Relaxed structures from a DFT study of the gas-phase addition RuOF4 + HCl → Ru(OH)ClF4

They can include metastable forms and fragments. Learned potentials proposed many of the starting structures.

A free molecule (1 Cl, 4 F, 1 H, 1 O and 1 Ru atoms, triplet), relaxed in ωB97X-D3(BJ):
8
pbc="F F F"
Ru -0.212 0.357 0.2
Cl 0.619 0.213 -1.986
F -1.376 1.736 0
F 1.164 1.48 0.616
F -1.489 -0.89 -0.259
F -0.535 0.046 1.962
O 1.144 -1.065 -0.119
H 0.683 -1.875 -0.415
